Relaxed surfaces of CaAs2P (C2/m)

Miller indices refer to the conventional cell with roughly a = 9.0 Å, b = 7.5 Å, c = 5.8 Å, beta = 112.6°. A slab's termination, or an adsorbate's site, needn't be the most stable one. Unless it was free, the lattice is the bulk crystal's, which may come from another functional.

A (22-1) slab (16 As, 8 Ca and 8 P atoms), relaxed in r2SCAN:
32
Lattice="5.84 0 0 -2.399 11.0518 0 0 0 24.3781" pbc="T T F"
P 2.263 4.386 7.604
As 4.479 4.353 7.813
As -0.639 6.613 7.856
As 3.744 1.067 7.96
Ca 2.965 9.187 8.117
As 0.147 10.008 8.094
Ca 0.859 1.805 8.201
P 1.626 6.363 8.376
P 0.302 9.338 10.354
Ca 3.559 2.742 10.598
As 0.685 3.706 10.706
As 1.829 5.883 10.685
As -0.054 0.379 10.761
Ca -1.048 6.69 10.878
As 2.542 9.114 10.974
P 2.158 0.152 11.425
P 0.956 3.121 12.953
As 4.013 5.211 13.404
Ca 1.763 7.635 13.5
As 3.169 2.895 13.617
As -1.113 8.443 13.693
As 0.031 10.619 13.672
Ca 5.396 0.532 13.78
P 0.413 4.987 14.024
P -0.911 7.963 16.002
Ca 2.256 1.469 16.177
As 0.568 4.318 16.285
Ca 3.591 5.139 16.261
As 5.211 2.207 16.418
As 1.354 7.713 16.522
As 2.077 9.972 16.565
P -1.548 9.939 16.774

A (001) slab (12 As, 6 Ca and 6 P atoms), relaxed in r2SCAN:
24
Lattice="5.84 0 0 -1.0173 5.7507 0 0 0 29.4567" pbc="T T F"
Ca 1.24 3.857 8.094
As 1.64 1.015 8.211
As 4.108 3.959 8.211
P 3.847 1.671 8.302
P 4.42 1.191 10.391
As 0.813 1.836 10.425
As 3.157 4.63 10.425
Ca 0.139 4.781 11.373
Ca 2.959 2.416 12.784
As -0.02 2.559 13.649
As 2.299 5.325 13.649
P 5.521 0.268 13.68
As 2.499 0.447 15.808
As 4.818 3.212 15.808
P -0.723 5.504 15.776
Ca 1.839 3.355 16.673
Ca 4.659 0.991 18.084
As 1.641 1.141 19.032
As 3.985 3.936 19.032
P 0.378 4.58 19.065
As 0.69 1.812 21.246
P 0.951 4.1 21.155
As 3.158 4.756 21.246
Ca 3.558 1.914 21.363

A (111) slab (16 As, 8 Ca and 8 P atoms), relaxed in r2SCAN:
32
Lattice="5.84 0 0 3.1145 8.9472 0 0 0 27.5644" pbc="T T F"
As 5.849 2.596 7.527
P 2.24 2.991 7.902
As 5.772 8.443 7.989
Ca 5.564 5.28 8.829
Ca 8.636 8.316 8.754
As 2.59 4.918 9.205
P 2.813 1.38 9.333
As 5.033 2.073 9.787
As 4.777 7.243 10.961
As 7.324 4.288 11.335
P 7.016 7.765 11.371
Ca 1.298 1.087 11.973
Ca 4.307 3.862 12.166
As 4.152 0.674 12.751
P 7.576 6.115 12.767
As 3.95 6.624 13.24
As 6.387 2.897 14.325
P 2.76 3.405 14.797
As 6.184 8.847 14.814
Ca 6.029 5.659 15.398
Ca 3.198 8.434 15.592
P 3.32 1.755 16.193
As 3.013 5.233 16.23
As 5.559 2.278 16.603
As 5.304 7.447 17.778
P 7.523 8.141 18.231
As 1.906 4.603 18.36
Ca 4.772 4.24 18.736
Ca 1.7 1.205 18.81
As 4.564 1.078 19.575
P 8.096 6.529 19.663
As 4.487 6.924 20.037

A (22-1) slab (16 As, 8 Ca and 8 P atoms), relaxed in r2SCAN:
32
Lattice="5.84 0 0 -2.399 11.0518 0 0 0 26.4143" pbc="T T F"
As 2.695 4.051 7.249
As 2.767 6.437 7.824
P 4.473 2.859 8.025
Ca -0.22 5.63 7.971
P 2.98 6.104 10.107
As 0.131 8.204 10.094
As 4.834 2.664 10.323
As 3.567 0.494 10.381
Ca 1.985 3.352 10.472
Ca -1.865 10.672 10.483
As -0.645 5.983 10.827
P 2.314 8.048 10.931
P 1.303 10.9 12.62
As 0.969 1.897 13.049
Ca -0.382 8.282 13.09
As 1.976 5.06 13.21
As 2.482 7.493 13.204
Ca 4.84 4.272 13.324
As 3.489 10.657 13.366
P 3.155 1.654 13.794
P 2.144 4.505 15.484
As -0.737 6.571 15.587
Ca 0.483 1.882 15.931
Ca 2.473 9.201 15.942
As 3.29 1.008 16.034
As -0.376 9.889 16.091
As 4.327 4.35 16.32
P 1.478 6.449 16.308
Ca -1.162 6.923 18.444
P -0.015 9.695 18.389
As 1.691 6.116 18.591
As 1.763 8.502 19.165

A (22-1) slab (24 As, 12 Ca and 12 P atoms), relaxed in r2SCAN:
48
Lattice="5.84 0 0 -2.399 11.0518 0 0 0 31.9656" pbc="T T F"
As 2.67 4.057 7.352
As 2.837 6.485 7.802
Ca -0.162 5.63 7.92
P 4.525 2.921 8.087
P 3.051 6.169 10.083
As 0.218 8.278 10.157
As 3.628 0.528 10.448
As 4.823 2.717 10.396
Ca 1.975 3.437 10.395
Ca -1.795 10.71 10.527
As -0.57 6.033 10.793
P 2.409 8.106 10.943
P 1.351 10.941 12.684
As 0.997 1.951 13.055
Ca -0.221 8.282 13.138
As 1.894 5.172 13.23
As 2.632 7.527 13.211
Ca 4.774 4.337 13.257
As -2.279 10.72 13.415
P 3.19 1.744 13.772
P 2.039 4.589 15.469
As -0.792 6.659 15.741
Ca 2.871 9.116 15.947
As 3.425 1.121 15.991
Ca 0.57 1.936 16.018
As 0.016 9.931 15.975
As 4.233 4.392 16.224
P 1.402 6.463 16.497
P 0.251 9.308 18.194
As 5.72 0.332 18.551
As 1.547 5.879 18.736
Ca -1.333 6.714 18.709
Ca 3.662 2.77 18.828
As 0.809 3.525 18.755
As 2.444 9.101 18.91
P 2.09 0.111 19.282
P 1.032 2.946 21.022
As 4.011 5.019 21.172
Ca 5.236 0.341 21.439
As -0.187 10.524 21.517
Ca 1.466 7.615 21.571
As -1.382 8.335 21.57
As 3.223 2.774 21.809
P 0.39 4.883 21.883
P -1.084 8.131 23.879
Ca 3.603 5.422 24.045
As 0.604 4.567 24.164
As 0.771 6.995 24.614

A (421) slab (28 As, 14 Ca and 14 P atoms), relaxed in r2SCAN:
56
Lattice="9.3532 0 0 3.0842 12.277 0 0 0 25.0681" pbc="T T F"
As 2.382 8.097 7.431
P 3.874 9.87 7.529
As 5.923 3.067 7.768
As 1.059 3.802 7.854
Ca 3.607 5.158 8.038
As 7.233 10.755 8.038
Ca 2.776 1.249 8.18
P 5.775 9.171 8.416
P 8.406 6.472 8.854
As 3.341 11.536 9.057
As 6.498 5.06 9.238
Ca 10.102 9.896 9.182
Ca 8.45 2.13 9.444
As 5.595 1.271 9.454
P 10.132 5.28 9.628
As 2.328 7.125 9.734
As 8.076 8.057 10.548
P 3.556 3.734 10.805
As 1.931 2.048 10.861
Ca 5.251 7.287 10.862
As 3.846 10.18 11.087
Ca 6.637 11.251 11.06
P 5.3 2.499 11.405
As 7.033 4.002 11.367
As 9.603 11.261 12.018
P 8.234 0.581 12.159
As 3.397 5.361 12.436
Ca 10.039 4.123 12.519
Ca 11.213 8.078 12.549
As 8.502 6.84 12.632
P 3.665 11.62 12.909
As 2.296 0.94 13.05
As 4.867 8.2 13.701
P 6.599 9.702 13.663
Ca 5.262 0.95 14.008
As 8.053 2.022 13.981
Ca 6.648 4.914 14.206
As 9.968 10.153 14.208
P 8.343 8.467 14.263
As 3.823 4.144 14.52
As 9.571 5.076 15.334
P 1.767 6.921 15.44
Ca 3.449 10.071 15.624
As 6.304 10.93 15.614
As 5.401 7.141 15.83
Ca 1.797 2.305 15.886
As 8.558 0.665 16.011
P 3.493 5.729 16.214
P 6.125 3.03 16.652
Ca 9.123 10.952 16.888
As 4.666 1.446 17.03
Ca 8.292 7.043 17.03
As 10.84 8.399 17.214
As 5.976 9.134 17.3
P 8.025 2.331 17.539
As 9.517 4.104 17.637

A (120) slab (28 As, 14 Ca and 14 P atoms), relaxed in r2SCAN:
56
Lattice="5.7813 0 0 1.1208 18.1402 0 0 0 26.9381" pbc="T T F"
As 4.906 10.776 7.972
As 1.374 1.18 8.509
Ca 6.124 6.41 8.545
P 3.76 14.202 8.527
As 3.071 12.079 8.627
As 5.905 3.23 8.691
Ca 2.1 16.466 8.973
P 2.116 8.853 9.126
P 4.331 8.851 9.126
As 5.947 14.263 9.288
As 3.213 5.595 9.563
Ca 4.14 1.265 9.794
Ca 0.822 11.337 10.386
As 5.202 16.378 10.392
As 1.853 7.263 10.777
P 2.804 3.721 10.863
P 0.587 3.804 10.896
As 1.55 0.35 11.174
As 4.974 9.162 11.404
Ca 3.798 13.995 11.538
As 3.526 11.025 12.034
Ca 4.844 6.218 12.059
As 5.828 1.957 12.202
P 2.209 16.535 12.619
P 5.771 16.616 12.658
As 1.031 13.09 12.967
As 3.32 3.933 13.109
Ca 2.046 8.77 13.272
Ca 3.131 0.954 13.667
As 1.857 5.791 13.829
As 5.266 14.774 13.971
P 6.307 11.248 14.28
P 4.088 11.329 14.319
As 5.13 7.766 14.737
Ca 0.332 3.506 14.879
As 2.771 16.839 14.904
Ca 2.499 13.869 15.4
As 0.202 0.562 15.534
As 3.627 9.374 15.764
P 4.59 5.919 16.042
P 2.372 6.003 16.075
As 3.324 2.46 16.161
As 1.095 11.486 16.546
Ca 5.476 16.527 16.552
Ca 1.036 8.458 17.144
As 1.964 4.128 17.375
As 6.132 13.6 17.65
P 0.845 0.872 17.812
P 3.06 0.87 17.812
Ca 4.197 11.398 17.965
As 5.053 6.493 18.247
As 3.226 15.785 18.311
Ca 4.834 3.314 18.393
As 3.803 8.543 18.429
P 2.537 13.661 18.411
As 1.391 17.087 18.966

A (110) slab (12 As, 6 Ca and 6 P atoms), relaxed in r2SCAN:
24
Lattice="5.7813 0 0 1.7255 5.5793 0 0 0 30.4917" pbc="T T F"
As 3.962 2.73 7.596
Ca 2.654 0.107 8.096
As 1.573 4.539 8.869
P 1.101 2.376 9.6
P 4.65 2.417 9.735
As 4.247 0.258 10.539
Ca 3.149 4.546 11.478
As 1.663 2.023 11.854
As 5.875 3.503 13.059
Ca 4.31 0.99 13.447
As 3.321 5.188 14.508
P 2.842 3.024 15.213
P 6.39 3.086 15.279
As 5.911 0.922 15.984
Ca 4.923 5.121 17.045
As 3.358 2.608 17.433
As 1.788 4.088 18.637
Ca 6.084 1.565 19.013
As 3.26 0.273 19.952
P 4.583 3.694 20.756
P 2.35 3.734 20.891
As 1.879 1.571 21.622
Ca 4.853 0.424 22.395
As 5.271 3.381 22.896

A (100) slab (12 As, 6 Ca and 6 P atoms), relaxed in r2SCAN:
24
Lattice="5.7813 0 0 0 7.5053 0 0 0 27.5011" pbc="T T F"
P 0.598 0 7.68
As 5.687 2.004 8.496
As 5.687 5.502 8.496
Ca 2.508 3.753 9.02
Ca 1.259 0 10.449
As 4.254 1.79 10.515
As 4.254 5.715 10.515
P 1.193 3.753 11.644
P 4.73 3.753 11.675
As 1.664 1.815 12.817
As 1.664 5.69 12.817
Ca 4.23 0 13.095
Ca 3.277 3.753 14.406
As 0.062 1.937 14.684
As 0.062 5.568 14.684
P 2.777 0 15.826
P 0.532 0 15.857
As 3.253 1.963 16.986
As 3.253 5.543 16.986
Ca 0.466 3.753 17.052
Ca 4.998 0 18.481
As 1.82 1.749 19.005
As 1.82 5.756 19.005
P 1.128 3.753 19.821

A (201) slab (16 As, 8 Ca and 8 P atoms), relaxed in r2SCAN:
32
Lattice="7.5053 0 0 -3.7527 8.5673 0 0 0 25.8109" pbc="T T F"
As -1.761 4.577 7.655
As 1.761 4.577 7.655
P 0 3.123 8.054
Ca 0 6.846 8.55
Ca 3.753 2.855 9.387
P 3.753 7.97 9.35
As 1.984 0.376 10.096
As 5.521 0.376 10.096
As -1.857 5.01 10.065
As 1.857 5.01 10.065
P 3.753 6.228 10.703
Ca 0 2.458 11.011
Ca 0 6.232 12.195
P 3.753 2.923 12.403
As -1.925 8.553 12.552
As 1.925 8.553 12.552
As 1.828 3.889 13.259
As 5.677 3.889 13.259
P 3.753 0.952 13.408
Ca 3.753 6.21 13.616
Ca 0 1.417 14.8
P 0 6.214 15.108
As 1.984 3.499 15.715
As 5.521 3.499 15.715
As -1.895 7.432 15.746
As 1.895 7.432 15.746
Ca 3.753 1.02 16.424
P 0 4.473 16.461
Ca 3.753 5.597 17.261
P 0 0.752 17.757
As -1.992 7.866 18.156
As 1.992 7.866 18.156

A (311) slab (24 As, 12 Ca and 12 P atoms), relaxed in r2SCAN:
48
Lattice="9.4738 0 0 1.6081 9.2139 0 0 0 28.2144" pbc="T T F"
P 8.099 0.494 7.274
As 6.246 1.55 7.794
As 1.669 8.694 8.67
As 2.417 3.393 8.835
Ca 3.052 0.584 8.87
P 5.629 4.883 9.412
Ca 8.915 2.324 9.511
As 4.403 6.795 9.835
As 5.634 1.449 10.17
P 4.213 3.355 10.308
As 7.575 4.772 10.704
Ca 1.449 5.593 10.692
As 10.162 8.575 10.949
Ca 6.824 7.505 11.475
P 2.225 0.827 11.656
As 0.983 2.762 11.992
As 3.793 6.589 12.232
P 2.465 8.474 12.463
Ca 7.182 1.564 12.837
As 4.091 0.657 13.01
As 6.624 4.508 13.014
Ca 3.541 3.577 13.272
P 9.821 5.873 13.683
As 8.57 7.823 13.907
As 9.639 2.421 14.308
P 8.388 4.37 14.531
Ca 5.195 6.667 14.942
As 3.037 0.372 15.205
As 2.112 5.735 15.2
Ca 1.554 8.68 15.377
P 6.271 1.77 15.752
As 4.942 3.655 15.983
As 7.753 7.481 16.222
P 4.903 0.202 16.559
Ca 1.912 2.739 16.74
As 8.048 1.668 17.265
Ca 7.286 4.651 17.522
As 1.16 5.472 17.51
P 4.523 6.888 17.907
As 3.102 8.795 18.044
As 4.333 3.449 18.379
Ca 9.295 7.92 18.704
P 3.107 5.361 18.803
Ca 4.076 0.445 19.344
As 6.318 6.85 19.379
As 7.067 1.55 19.545
As 2.489 8.694 20.421
P 8.503 0.536 20.94

A (010) slab (12 As, 6 Ca and 6 P atoms), relaxed in r2SCAN:
24
Lattice="5.7813 0 0 -2.3303 8.2574 0 0 0 26.4294" pbc="T T F"
As 1.398 1.427 7.702
As 0.155 3.217 8.536
P -1.421 8.156 9.381
Ca 0.37 5.87 9.529
P 2.177 8.113 9.452
Ca 3.247 2.583 9.621
As 0.129 2.886 11.183
As 3.416 5.216 11.246
As 1.579 0.941 11.373
As 1.912 7.167 11.539
Ca 4.392 1.304 13.215
P 2.986 4.009 13.215
P 0.784 4.106 13.215
Ca -0.782 6.774 13.215
As 1.912 7.167 14.89
As 1.579 0.941 15.057
As 0.129 2.886 15.246
As 3.416 5.216 15.184
Ca 3.247 2.583 16.809
Ca 0.37 5.87 16.901
P 2.177 8.113 16.978
P -1.421 8.156 17.048
As 0.155 3.217 17.894
As 1.398 1.427 18.728
